Relaxed structures from a DFT study of these cases:
- W in place of one Si atom in the top plane of the Si-terminated NiSi2(111) surface
- W in place of one Si atom 1.4 Å below the Si-terminated NiSi2(111) surface
- W in place of one Si atom 3.0 Å below the Si-terminated NiSi2(111) surface
- W in place of one Si atom 4.6 Å below the Si-terminated NiSi2(111) surface

They can include metastable forms, forms that only their symmetry keeps from distorting, and reference structures, such as a clean host or a free molecule. Many lattices were held, and may come from another functional. Learned potentials proposed many of the starting structures, and made any amorphous part.

A slab (16 Ni, 31 Si and 1 W atoms), relaxed in rev-vdW-DF2 with the first 16 atoms held:
48
Lattice="7.6835 0 0 -3.8417 6.6541 0 0 0 24.5" pbc="T T F"
Si 0 2.218 5.5
Si 3.842 2.218 5.5
Si -1.921 5.545 5.5
Si 1.921 5.545 5.5
Ni 1.921 1.109 6.284
Ni 5.763 1.109 6.284
Ni 0 4.436 6.284
Ni 3.842 4.436 6.284
Si 0 0 7.068
Si 3.842 0 7.068
Si -1.921 3.327 7.068
Si 1.921 3.327 7.068
Si 1.921 1.109 8.637
Si 5.763 1.109 8.637
Si 0 4.436 8.637
Si 3.842 4.436 8.637
Ni 0 0 9.396
Ni -1.918 3.328 9.429
Ni 1.918 3.328 9.428
Ni 0 6.651 9.429
Si 0 2.224 10.249
Si 3.842 2.218 10.217
Si -1.915 5.541 10.249
Si 1.915 5.542 10.248
Si -3.84 6.653 11.679
Si -1.897 3.34 11.804
Si 1.898 3.34 11.803
Si 0.001 6.627 11.804
Ni 3.842 2.218 12.534
Ni 0.001 2.265 12.579
Ni -1.879 5.521 12.58
Ni 1.882 5.522 12.576
Si 2.025 1.169 13.352
Si 5.659 1.169 13.353
Si 3.842 4.316 13.353
Si 0.002 4.436 13.504
W 0 0 14.166
Si 3.843 2.218 14.981
Si 0.001 2.272 15.234
Si -1.872 5.518 15.233
Si 1.877 5.519 15.24
Ni 1.986 1.146 15.701
Ni 5.7 1.147 15.703
Ni 3.844 4.362 15.702
Ni 0.002 4.436 15.807
Si 3.843 0.071 16.529
Si 1.984 3.291 16.528
Si 5.704 3.293 16.528

A slab (16 Ni, 31 Si and 1 W atoms), relaxed in rev-vdW-DF2 with the first 16 atoms held:
48
Lattice="7.6835 0 0 -3.8417 6.6541 0 0 0 24.5" pbc="T T F"
Si 0 2.218 5.5
Si 3.842 2.218 5.5
Si -1.921 5.545 5.5
Si 1.921 5.545 5.5
Ni 1.921 1.109 6.284
Ni 5.763 1.109 6.284
Ni 0 4.436 6.284
Ni 3.842 4.436 6.284
Si 0 0 7.068
Si 3.842 0 7.068
Si -1.921 3.327 7.068
Si 1.921 3.327 7.068
Si 1.921 1.109 8.637
Si 5.763 1.109 8.637
Si 0 4.436 8.637
Si 3.842 4.436 8.637
Ni 0.012 0.007 9.409
Ni 3.83 0.007 9.409
Ni 1.921 3.313 9.409
Ni -1.921 3.327 9.453
Si 1.921 5.545 10.187
Si 0.003 2.216 10.26
Si 3.838 2.216 10.26
Si -1.921 5.549 10.26
Si 0.019 0.011 11.771
Si 3.823 0.011 11.771
Si -1.921 3.327 11.832
Si 1.921 3.305 11.771
Ni 1.921 5.545 12.464
Ni 0 2.218 12.621
Ni 3.842 2.218 12.621
Ni -1.921 5.545 12.621
Si 1.921 1.109 13.432
Si 5.762 1.066 13.395
Si 0.037 4.457 13.395
Si 3.805 4.457 13.395
Si -0.022 2.231 15.003
Si 3.864 2.231 15.004
Si -1.921 5.519 15.003
W 1.921 5.545 14.968
Ni 5.763 1.164 15.733
Ni -0.048 4.408 15.733
Ni 3.889 4.408 15.734
Ni 1.921 1.109 15.774
Si 1.921 3.331 16.362
Si 0.004 6.652 16.362
Si 3.838 6.652 16.363
Si -1.921 3.327 16.553

A slab (16 Ni, 31 Si and 1 W atoms), relaxed in rev-vdW-DF2 with the first 16 atoms held:
48
Lattice="7.6835 0 0 -3.8417 6.6541 0 0 0 24.5" pbc="T T F"
Si 0 2.218 5.5
Si 3.842 2.218 5.5
Si -1.921 5.545 5.5
Si 1.921 5.545 5.5
Ni 1.921 1.109 6.284
Ni 5.763 1.109 6.284
Ni 0 4.436 6.284
Ni 3.842 4.436 6.284
Si 0 0 7.068
Si 3.842 0 7.068
Si -1.921 3.327 7.068
Si 1.921 3.327 7.068
Si 1.921 1.109 8.637
Si 5.763 1.109 8.637
Si 0 4.436 8.637
Si 3.842 4.436 8.637
Ni 0 0.008 9.403
Ni 1.932 3.326 9.416
Ni 5.751 3.325 9.416
Ni 0 6.652 9.419
Si 0 2.241 10.237
Si 3.842 2.222 10.29
Si -1.944 5.532 10.253
Si 1.944 5.532 10.253
Si 0 6.511 11.71
Si 0 0.007 11.765
Si -1.895 3.355 11.829
Si 1.896 3.355 11.829
Ni 0 2.212 12.535
Ni 3.842 2.244 12.572
Ni -2.006 5.543 12.561
Ni 2.006 5.542 12.561
Si 1.803 1.178 13.364
Si 5.88 1.177 13.364
Si 3.842 4.417 13.421
W 3.841 0.018 14.157
Si 0 2.236 14.95
Si -1.953 5.38 14.987
Si 1.953 5.38 14.987
Si 3.842 2.269 15.113
Ni 1.893 1.051 15.78
Ni 5.791 1.051 15.78
Ni 3.842 4.391 15.814
Ni 0 4.39 15.852
Si 3.842 6.631 16.415
Si -1.873 3.255 16.485
Si 1.873 3.255 16.486
Si 0 6.594 16.754

A slab (16 Ni, 31 Si and 1 W atoms), relaxed in rev-vdW-DF2 with the first 16 atoms held:
48
Lattice="7.6835 0 0 -3.8417 6.6541 0 0 0 24.5" pbc="T T F"
Si 0 2.218 5.5
Si 3.842 2.218 5.5
Si -1.921 5.545 5.5
Si 1.921 5.545 5.5
Ni 1.921 1.109 6.284
Ni 5.763 1.109 6.284
Ni 0 4.436 6.284
Ni 3.842 4.436 6.284
Si 0 0 7.068
Si 3.842 0 7.068
Si -1.921 3.327 7.068
Si 1.921 3.327 7.068
Si 1.921 1.109 8.637
Si 5.763 1.109 8.637
Si 0 4.436 8.637
Si 3.842 4.436 8.637
Ni 0 0 9.367
Ni -1.916 3.33 9.396
Ni 1.916 3.33 9.396
Ni 0 6.648 9.396
Si 3.842 2.218 10.185
Si 0 2.148 10.276
Si -1.981 5.58 10.276
Si 1.981 5.58 10.276
Si -1.886 3.347 11.734
Si 1.887 3.347 11.734
Si 0 6.614 11.734
Ni 3.842 2.218 12.501
Ni 0.001 2.331 12.582
Ni -1.822 5.488 12.582
Ni 1.823 5.488 12.581
Si 1.95 1.126 13.163
Si 5.734 1.126 13.162
Si 3.842 4.402 13.162
Si 0 4.436 13.523
W 0 0 14.167
Si 3.842 2.218 14.87
Si 0.001 2.343 15.047
Si -1.811 5.482 15.047
Si 1.813 5.482 15.047
Ni 1.956 1.128 15.694
Ni 5.729 1.129 15.694
Ni 3.843 4.396 15.694
Ni 0.001 4.436 15.986
Si 3.842 0.074 16.443
Si 1.986 3.289 16.443
Si 5.699 3.289 16.443
Si 0.001 -0.001 16.703
